Relaxed structures from a DFT study of AlCp adsorbed on Al-terminated θ-CuAl2(001) precovered with 10.9 Al per nm²

They can include metastable forms and reference structures, such as a clean host or a free molecule. Learned potentials proposed many of the starting structures, and made any amorphous part.

A slab (Al81C5Cu24H5), relaxed in rev-vdW-DF2 with the first 48 atoms held:
115
Lattice="12.0884 0 0 0 12.0884 0 0 0 25" pbc="T T F"
Al 3.979 0.957 6
Al 10.023 0.957 6
Al 0.957 2.065 6
Al 7.001 2.065 6
Al 5.088 3.979 6
Al 11.132 3.979 6
Al 2.065 5.088 6
Al 8.11 5.088 6
Al 3.979 7.001 6
Al 10.023 7.001 6
Al 0.957 8.11 6
Al 7.001 8.11 6
Al 5.088 10.023 6
Al 11.132 10.023 6
Al 2.065 11.132 6
Al 8.11 11.132 6
Cu 0 0 7.218
Cu 6.044 0 7.218
Cu 3.022 3.022 7.218
Cu 9.066 3.022 7.218
Cu 0 6.044 7.218
Cu 6.044 6.044 7.218
Cu 3.022 9.066 7.218
Cu 9.066 9.066 7.218
Al 2.065 0.957 8.435
Al 8.11 0.957 8.435
Al 5.088 2.065 8.435
Al 11.132 2.065 8.435
Al 0.957 3.979 8.435
Al 7.001 3.979 8.435
Al 3.979 5.088 8.435
Al 10.023 5.088 8.435
Al 2.065 7.001 8.435
Al 8.11 7.001 8.435
Al 5.088 8.11 8.435
Al 11.132 8.11 8.435
Al 0.957 10.023 8.435
Al 7.001 10.023 8.435
Al 3.979 11.132 8.435
Al 10.023 11.132 8.435
Cu 0 0 9.653
Cu 6.044 0 9.653
Cu 3.022 3.022 9.653
Cu 9.066 3.022 9.653
Cu 0 6.044 9.653
Cu 6.044 6.044 9.653
Cu 3.022 9.066 9.653
Cu 9.066 9.066 9.653
Al 3.97 0.975 10.808
Al 10.031 0.968 10.818
Al 0.995 2.065 10.807
Al 6.979 2.079 10.828
Al 11.165 3.982 10.773
Al 8.119 5.094 10.807
Al 3.943 6.975 10.793
Al 10.046 7.032 10.846
Al 6.996 8.081 10.791
Al 5.062 10.003 10.781
Al 11.161 9.986 10.816
Al 2.022 11.134 10.833
Al 8.118 11.153 10.8
Al 5.085 3.997 10.86
Al 2.057 5.086 10.867
Al 0.98 8.101 10.898
Cu 12.055 0.01 12.13
Cu 3.076 3.046 12.108
Cu 9.084 2.987 12.081
Cu 6.067 6.009 12.105
Cu 0.014 6.1 12.136
Cu 2.965 9.115 12.14
Cu 9.058 9.069 12.144
Cu 6.03 12.068 12.097
Al 6.829 9.858 12.938
Al 11.323 2.271 13.002
Al 9.995 5.096 13.006
Al 3.834 11.304 12.976
Al 4.961 7.978 13.098
Al 9.925 11.188 13.057
Al 8.009 0.995 13.185
Al 5.122 2.032 13.224
Al 7.087 3.966 13.198
Al 8.139 6.984 13.152
Al 1.941 1.093 13.253
Al 1.11 4.075 13.298
Al 3.982 5.15 13.264
Al 2.113 7.015 13.332
Al 11.091 8.164 13.33
Al 0.901 10.102 13.319
Al 11.743 0.266 14.722
Al 9.398 2.865 14.711
Al 11.949 5.857 14.746
Al 6.031 11.695 14.744
Al 3.008 3.061 14.833
Al 6.139 6.199 14.826
Al 3.309 9.334 14.775
Al 8.791 9.299 14.762
Al 3.569 0.456 15.383
Al 5.518 3.696 15.443
Al 8.748 5.385 15.375
Al 0.893 8.268 15.381
Al 6.023 8.93 15.387
Al 9.112 11.971 15.513
Al 7.219 1.74 15.834
Al 1.532 11.061 16.048
Al 10.172 7.464 16.063
C 0.476 8.628 17.337
C 11.083 8.316 17.683
C 0.717 10.124 17.677
H 1.177 7.962 17.868
C 10.521 9.643 18.054
C 11.455 10.622 18.05
H 9.474 9.791 18.328
H 11.257 11.662 18.323
H 10.969 7.575 18.498
H 1.456 10.278 18.488

A slab (Al81C5Cu24H5), relaxed in rev-vdW-DF2 with the first 48 atoms held:
115
Lattice="12.0884 0 0 0 12.0884 0 0 0 25" pbc="T T F"
Al 3.979 0.957 6
Al 10.023 0.957 6
Al 0.957 2.065 6
Al 7.001 2.065 6
Al 5.088 3.979 6
Al 11.132 3.979 6
Al 2.065 5.088 6
Al 8.11 5.088 6
Al 3.979 7.001 6
Al 10.023 7.001 6
Al 0.957 8.11 6
Al 7.001 8.11 6
Al 5.088 10.023 6
Al 11.132 10.023 6
Al 2.065 11.132 6
Al 8.11 11.132 6
Cu 0 0 7.218
Cu 6.044 0 7.218
Cu 3.022 3.022 7.218
Cu 9.066 3.022 7.218
Cu 0 6.044 7.218
Cu 6.044 6.044 7.218
Cu 3.022 9.066 7.218
Cu 9.066 9.066 7.218
Al 2.065 0.957 8.435
Al 8.11 0.957 8.435
Al 5.088 2.065 8.435
Al 11.132 2.065 8.435
Al 0.957 3.979 8.435
Al 7.001 3.979 8.435
Al 3.979 5.088 8.435
Al 10.023 5.088 8.435
Al 2.065 7.001 8.435
Al 8.11 7.001 8.435
Al 5.088 8.11 8.435
Al 11.132 8.11 8.435
Al 0.957 10.023 8.435
Al 7.001 10.023 8.435
Al 3.979 11.132 8.435
Al 10.023 11.132 8.435
Cu 0 0 9.653
Cu 6.044 0 9.653
Cu 3.022 3.022 9.653
Cu 9.066 3.022 9.653
Cu 0 6.044 9.653
Cu 6.044 6.044 9.653
Cu 3.022 9.066 9.653
Cu 9.066 9.066 9.653
Al 4.006 1.014 10.823
Al 0.933 2.084 10.791
Al 6.974 2.067 10.847
Al 11.14 3.964 10.811
Al 8.118 5.063 10.807
Al 3.969 6.982 10.805
Al 10.051 6.993 10.807
Al 0.99 8.07 10.85
Al 6.986 8.104 10.802
Al 5.088 10.005 10.79
Al 11.128 9.997 10.82
Al 2.074 11.172 10.756
Al 8.131 11.156 10.834
Al 10.043 0.982 10.894
Al 5.064 4.002 10.859
Al 2.066 5.084 10.878
Cu 9.06 2.993 12.14
Cu 3.033 3.078 12.114
Cu 0.069 6.034 12.117
Cu 6.057 6.021 12.108
Cu 3.027 9.077 12.105
Cu 9.046 9.05 12.138
Cu 6.014 12.065 12.123
Cu 12.05 12.07 12.121
Al 3.814 11.26 12.949
Al 8.218 6.849 12.974
Al 6.845 9.919 13.027
Al 0.906 9.956 12.988
Al 1.995 1.067 13.057
Al 6.898 3.859 13.113
Al 10.158 5.027 13.118
Al 8.039 0.899 13.193
Al 0.856 3.848 13.235
Al 4.968 7.988 13.179
Al 11.096 8.05 13.193
Al 9.996 11.094 13.213
Al 4.981 1.919 13.336
Al 3.98 5.127 13.285
Al 2.159 7.045 13.297
Al 11.085 1.963 13.402
Al 8.741 8.952 14.727
Al 2.859 3.011 14.825
Al 9.059 3.156 14.773
Al 0.152 5.949 14.766
Al 6.234 6.184 14.794
Al 0.281 11.967 14.781
Al 3.273 9.433 14.881
Al 5.729 11.647 14.902
Al 0.748 8.679 15.303
Al 3.014 0.208 15.379
Al 5.352 3.763 15.438
Al 8.894 5.796 15.365
Al 9.527 0.549 15.479
Al 6.034 8.948 15.452
Al 6.961 1.742 15.677
Al 10.72 10.291 16.008
Al 10.599 7.565 16.209
C 10.095 9.323 18.31
H 9.031 9.557 18.285
C 10.662 8.001 18.391
C 11.159 10.255 18.367
H 11.044 11.336 18.451
C 12.081 8.172 18.597
C 0.291 9.525 18.555
H 1.282 9.969 18.625
H 10.091 7.124 18.704
H 0.707 7.36 18.721

A slab (Al81C5Cu24H5), relaxed in rev-vdW-DF2 with the first 48 atoms held:
115
Lattice="12.0884 0 0 0 12.0884 0 0 0 25" pbc="T T F"
Al 3.979 0.957 6
Al 10.023 0.957 6
Al 0.957 2.065 6
Al 7.001 2.065 6
Al 5.088 3.979 6
Al 11.132 3.979 6
Al 2.065 5.088 6
Al 8.11 5.088 6
Al 3.979 7.001 6
Al 10.023 7.001 6
Al 0.957 8.11 6
Al 7.001 8.11 6
Al 5.088 10.023 6
Al 11.132 10.023 6
Al 2.065 11.132 6
Al 8.11 11.132 6
Cu 0 0 7.218
Cu 6.044 0 7.218
Cu 3.022 3.022 7.218
Cu 9.066 3.022 7.218
Cu 0 6.044 7.218
Cu 6.044 6.044 7.218
Cu 3.022 9.066 7.218
Cu 9.066 9.066 7.218
Al 2.065 0.957 8.435
Al 8.11 0.957 8.435
Al 5.088 2.065 8.435
Al 11.132 2.065 8.435
Al 0.957 3.979 8.435
Al 7.001 3.979 8.435
Al 3.979 5.088 8.435
Al 10.023 5.088 8.435
Al 2.065 7.001 8.435
Al 8.11 7.001 8.435
Al 5.088 8.11 8.435
Al 11.132 8.11 8.435
Al 0.957 10.023 8.435
Al 7.001 10.023 8.435
Al 3.979 11.132 8.435
Al 10.023 11.132 8.435
Cu 0 0 9.653
Cu 6.044 0 9.653
Cu 3.022 3.022 9.653
Cu 9.066 3.022 9.653
Cu 0 6.044 9.653
Cu 6.044 6.044 9.653
Cu 3.022 9.066 9.653
Cu 9.066 9.066 9.653
Al 3.976 0.991 10.812
Al 10.031 0.99 10.847
Al 0.95 2.078 10.8
Al 6.995 2.07 10.838
Al 11.152 3.951 10.801
Al 8.114 5.087 10.822
Al 3.953 6.974 10.828
Al 10.041 7.018 10.849
Al 0.971 8.085 10.84
Al 6.998 8.103 10.816
Al 5.079 10.007 10.799
Al 11.132 9.988 10.8
Al 2.065 11.156 10.766
Al 8.117 11.165 10.805
Al 5.086 3.991 10.859
Al 2.052 5.079 10.909
Cu 3.024 3.047 12.148
Cu 9.071 2.997 12.105
Cu 6.08 6.044 12.148
Cu 0.026 6.056 12.128
Cu 3.013 9.084 12.121
Cu 9.033 9.113 12.124
Cu 5.998 12.071 12.101
Cu 12.026 12.063 12.071
Al 10.021 5.052 13.014
Al 0.89 9.975 12.99
Al 6.874 9.968 13.036
Al 3.795 11.289 12.984
Al 1.857 1.005 13.129
Al 8.222 7.025 13.124
Al 9.951 11.213 13.067
Al 8.004 0.972 13.191
Al 5.121 2.072 13.165
Al 7.019 3.945 13.226
Al 3.991 5.166 13.218
Al 5.014 8.07 13.152
Al 11.111 1.956 13.341
Al 0.862 3.859 13.26
Al 2.027 7.126 13.339
Al 11.007 8.155 13.274
Al 11.889 6.029 14.704
Al 3.001 2.748 14.778
Al 9.171 3.047 14.824
Al 6.288 6.278 14.818
Al 0.031 11.799 14.845
Al 5.762 11.818 14.829
Al 3.23 9.336 14.873
Al 8.826 9.509 14.901
Al 2.248 5.244 15.313
Al 2.855 0.027 15.426
Al 9.012 5.699 15.411
Al 0.621 8.876 15.399
Al 6.037 9.059 15.439
Al 9.402 0.254 15.473
Al 6.723 2.115 15.485
Al 5.087 4.133 15.758
Al 10.431 7.83 16.115
H 4.352 6.793 17.29
C 2.401 5.689 17.432
C 3.821 5.863 17.491
H 1.696 6.526 17.451
C 2.118 4.354 17.922
C 4.395 4.64 17.919
H 1.125 3.917 18.01
C 3.319 3.726 18.202
H 5.426 4.527 18.26
H 3.442 2.699 18.541

A slab (Al81C5Cu24H5), relaxed in rev-vdW-DF2 with the first 48 atoms held:
115
Lattice="12.0884 0 0 0 12.0884 0 0 0 25" pbc="T T F"
Al 3.979 0.957 6
Al 10.023 0.957 6
Al 0.957 2.065 6
Al 7.001 2.065 6
Al 5.088 3.979 6
Al 11.132 3.979 6
Al 2.065 5.088 6
Al 8.11 5.088 6
Al 3.979 7.001 6
Al 10.023 7.001 6
Al 0.957 8.11 6
Al 7.001 8.11 6
Al 5.088 10.023 6
Al 11.132 10.023 6
Al 2.065 11.132 6
Al 8.11 11.132 6
Cu 0 0 7.218
Cu 6.044 0 7.218
Cu 3.022 3.022 7.218
Cu 9.066 3.022 7.218
Cu 0 6.044 7.218
Cu 6.044 6.044 7.218
Cu 3.022 9.066 7.218
Cu 9.066 9.066 7.218
Al 2.065 0.957 8.435
Al 8.11 0.957 8.435
Al 5.088 2.065 8.435
Al 11.132 2.065 8.435
Al 0.957 3.979 8.435
Al 7.001 3.979 8.435
Al 3.979 5.088 8.435
Al 10.023 5.088 8.435
Al 2.065 7.001 8.435
Al 8.11 7.001 8.435
Al 5.088 8.11 8.435
Al 11.132 8.11 8.435
Al 0.957 10.023 8.435
Al 7.001 10.023 8.435
Al 3.979 11.132 8.435
Al 10.023 11.132 8.435
Cu 0 0 9.653
Cu 6.044 0 9.653
Cu 3.022 3.022 9.653
Cu 9.066 3.022 9.653
Cu 0 6.044 9.653
Cu 6.044 6.044 9.653
Cu 3.022 9.066 9.653
Cu 9.066 9.066 9.653
Al 3.971 0.988 10.785
Al 10.059 1.006 10.836
Al 0.971 2.063 10.82
Al 6.986 2.062 10.84
Al 11.182 3.929 10.803
Al 8.112 5.101 10.793
Al 3.965 6.986 10.829
Al 10.03 7.02 10.811
Al 6.989 8.097 10.83
Al 5.079 10.003 10.811
Al 11.158 9.971 10.773
Al 2.067 11.161 10.766
Al 8.121 11.177 10.806
Al 5.06 4.011 10.858
Al 2.047 5.079 10.886
Al 1.008 8.04 10.867
Cu 9.081 2.988 12.12
Cu 3.022 3.068 12.115
Cu 0.032 6.024 12.12
Cu 6.044 6.033 12.136
Cu 3.015 9.089 12.13
Cu 9.044 9.094 12.133
Cu 0.009 12.081 12.1
Cu 6 12.072 12.114
Al 10.002 5.128 12.938
Al 0.848 9.934 12.968
Al 6.827 9.921 13.017
Al 3.755 11.319 12.964
Al 9.964 11.274 12.95
Al 5.053 2.051 13.116
Al 6.993 3.919 13.054
Al 1.897 1.151 13.22
Al 3.828 5.204 13.236
Al 8.111 7.033 13.186
Al 4.928 7.958 13.248
Al 11.041 8.055 13.21
Al 7.954 0.966 13.288
Al 11.167 1.992 13.332
Al 0.945 3.917 13.352
Al 2.005 7.133 13.413
Al 9.093 3.015 14.737
Al 8.967 9.501 14.71
Al 3.113 3.011 14.846
Al 6.089 5.913 14.771
Al 12.013 5.944 14.768
Al 3.13 9.412 14.845
Al 5.757 11.905 14.777
Al 0.219 11.791 14.858
Al 3.007 0.157 15.432
Al 9.706 0.203 15.395
Al 5.803 3.307 15.406
Al 9.159 5.563 15.362
Al 0.57 8.835 15.365
Al 5.84 9.241 15.419
Al 7.451 1.335 16.099
Al 7.685 7.581 16.199
Al 10.466 7.752 16.167
C 7.967 7.42 18.435
C 9.089 8.305 18.401
H 9.044 9.394 18.371
C 10.271 7.515 18.458
C 8.484 6.086 18.621
C 9.867 6.143 18.628
H 7.876 5.186 18.698
H 10.545 5.297 18.71
H 6.948 7.735 18.667
H 11.269 7.908 18.656

A slab (Al81C5Cu24H5), relaxed in rev-vdW-DF2 with the first 48 atoms held:
115
Lattice="12.0884 0 0 0 12.0884 0 0 0 25" pbc="T T F"
Al 3.979 0.957 6
Al 10.023 0.957 6
Al 0.957 2.065 6
Al 7.001 2.065 6
Al 5.088 3.979 6
Al 11.132 3.979 6
Al 2.065 5.088 6
Al 8.11 5.088 6
Al 3.979 7.001 6
Al 10.023 7.001 6
Al 0.957 8.11 6
Al 7.001 8.11 6
Al 5.088 10.023 6
Al 11.132 10.023 6
Al 2.065 11.132 6
Al 8.11 11.132 6
Cu 0 0 7.218
Cu 6.044 0 7.218
Cu 3.022 3.022 7.218
Cu 9.066 3.022 7.218
Cu 0 6.044 7.218
Cu 6.044 6.044 7.218
Cu 3.022 9.066 7.218
Cu 9.066 9.066 7.218
Al 2.065 0.957 8.435
Al 8.11 0.957 8.435
Al 5.088 2.065 8.435
Al 11.132 2.065 8.435
Al 0.957 3.979 8.435
Al 7.001 3.979 8.435
Al 3.979 5.088 8.435
Al 10.023 5.088 8.435
Al 2.065 7.001 8.435
Al 8.11 7.001 8.435
Al 5.088 8.11 8.435
Al 11.132 8.11 8.435
Al 0.957 10.023 8.435
Al 7.001 10.023 8.435
Al 3.979 11.132 8.435
Al 10.023 11.132 8.435
Cu 0 0 9.653
Cu 6.044 0 9.653
Cu 3.022 3.022 9.653
Cu 9.066 3.022 9.653
Cu 0 6.044 9.653
Cu 6.044 6.044 9.653
Cu 3.022 9.066 9.653
Cu 9.066 9.066 9.653
Al 3.963 0.986 10.791
Al 0.954 2.07 10.807
Al 6.976 2.081 10.819
Al 11.162 3.945 10.817
Al 8.129 5.096 10.793
Al 3.947 6.967 10.808
Al 10.048 7.009 10.839
Al 6.992 8.107 10.814
Al 5.085 10.009 10.817
Al 11.16 9.969 10.773
Al 2.046 11.151 10.76
Al 8.114 11.158 10.825
Al 10.044 0.987 10.864
Al 5.051 4.025 10.865
Al 2.05 5.069 10.888
Al 1.004 8.05 10.855
Cu 9.078 3.005 12.117
Cu 3.017 3.068 12.112
Cu 0.057 6.027 12.112
Cu 6.043 6.05 12.126
Cu 3.024 9.077 12.112
Cu 9.061 9.056 12.133
Cu 5.986 12.08 12.128
Cu 12.064 12.069 12.115
Al 3.715 11.304 12.94
Al 0.866 9.914 12.957
Al 9.968 11.161 13.049
Al 5.081 2.107 13.098
Al 7.004 3.964 13.08
Al 10.092 5.081 13.052
Al 8.163 6.929 13.072
Al 6.877 9.957 13.08
Al 8.022 0.949 13.179
Al 1.879 1.139 13.202
Al 4.986 8.017 13.162
Al 11.185 2.042 13.29
Al 3.925 5.171 13.298
Al 11.087 8.01 13.269
Al 0.969 3.936 13.351
Al 2.082 7.081 13.369
Al 9.132 3.103 14.745
Al 8.989 9.091 14.7
Al 5.623 11.964 14.719
Al 3.064 2.96 14.837
Al 0.017 5.939 14.8
Al 6.217 6.121 14.847
Al 3.212 9.377 14.832
Al 0.175 11.744 14.845
Al 9.707 0.403 15.331
Al 2.94 0.123 15.433
Al 5.662 3.507 15.376
Al 8.989 5.747 15.402
Al 0.674 8.776 15.363
Al 5.931 8.918 15.454
Al 7.323 1.541 16.023
Al 10.6 7.668 16.239
Al 7.65 10.868 16.153
H 5.78 0.123 18.257
C 6.869 0.141 18.302
C 7.688 1.301 18.358
C 7.724 11.083 18.375
H 7.32 2.316 18.519
C 9.043 0.866 18.558
H 7.377 10.077 18.616
C 9.066 11.57 18.579
H 9.905 1.525 18.65
H 9.948 10.941 18.684

A slab (Al80Cu24), relaxed in rev-vdW-DF2 with the first 48 atoms held:
104
Lattice="12.0884 0 0 0 12.0884 0 0 0 25" pbc="T T F"
Al 3.979 0.957 6
Al 10.023 0.957 6
Al 0.957 2.065 6
Al 7.001 2.065 6
Al 5.088 3.979 6
Al 11.132 3.979 6
Al 2.065 5.088 6
Al 8.11 5.088 6
Al 3.979 7.001 6
Al 10.023 7.001 6
Al 0.957 8.11 6
Al 7.001 8.11 6
Al 5.088 10.023 6
Al 11.132 10.023 6
Al 2.065 11.132 6
Al 8.11 11.132 6
Cu 0 0 7.218
Cu 6.044 0 7.218
Cu 3.022 3.022 7.218
Cu 9.066 3.022 7.218
Cu 0 6.044 7.218
Cu 6.044 6.044 7.218
Cu 3.022 9.066 7.218
Cu 9.066 9.066 7.218
Al 2.065 0.957 8.435
Al 8.11 0.957 8.435
Al 5.088 2.065 8.435
Al 11.132 2.065 8.435
Al 0.957 3.979 8.435
Al 7.001 3.979 8.435
Al 3.979 5.088 8.435
Al 10.023 5.088 8.435
Al 2.065 7.001 8.435
Al 8.11 7.001 8.435
Al 5.088 8.11 8.435
Al 11.132 8.11 8.435
Al 0.957 10.023 8.435
Al 7.001 10.023 8.435
Al 3.979 11.132 8.435
Al 10.023 11.132 8.435
Cu 0 0 9.653
Cu 6.044 0 9.653
Cu 3.022 3.022 9.653
Cu 9.066 3.022 9.653
Cu 0 6.044 9.653
Cu 6.044 6.044 9.653
Cu 3.022 9.066 9.653
Cu 9.066 9.066 9.653
Al 3.976 0.995 10.804
Al 0.953 2.073 10.814
Al 6.972 2.063 10.838
Al 11.163 3.947 10.816
Al 8.133 5.105 10.799
Al 3.962 6.981 10.821
Al 10.05 7.022 10.847
Al 6.991 8.094 10.805
Al 5.076 9.999 10.799
Al 11.148 9.976 10.795
Al 2.049 11.156 10.774
Al 8.118 11.166 10.827
Al 10.042 0.993 10.864
Al 5.054 4.007 10.861
Al 2.057 5.079 10.898
Al 0.998 8.058 10.862
Cu 9.068 3.005 12.107
Cu 3.027 3.064 12.129
Cu 0.044 6.043 12.117
Cu 6.061 6.029 12.122
Cu 3.018 9.087 12.116
Cu 9.046 9.084 12.129
Cu 5.997 12.048 12.124
Cu 12.058 12.068 12.111
Al 3.741 11.313 12.95
Al 6.947 3.895 13.042
Al 10.065 5.081 13.03
Al 0.863 9.918 12.989
Al 6.815 9.87 12.996
Al 8.171 6.988 13.112
Al 9.951 11.2 13.053
Al 7.981 0.961 13.231
Al 1.876 1.135 13.196
Al 5.037 1.968 13.233
Al 4.931 7.944 13.217
Al 11.124 1.99 13.348
Al 0.916 3.911 13.334
Al 3.931 5.173 13.279
Al 11.004 8.051 13.296
Al 2.076 7.092 13.373
Al 9.067 3.106 14.743
Al 3.046 3.01 14.846
Al 12.071 5.973 14.772
Al 6.264 6.103 14.84
Al 8.841 9.38 14.796
Al 5.723 11.672 14.83
Al 0.164 11.796 14.843
Al 3.296 9.429 14.891
Al 2.983 0.178 15.419
Al 9.628 0.327 15.424
Al 5.691 3.531 15.413
Al 9.061 5.742 15.411
Al 0.744 8.704 15.372
Al 6.087 8.922 15.427
Al 7.257 1.438 15.921
Al 10.521 7.817 16.121
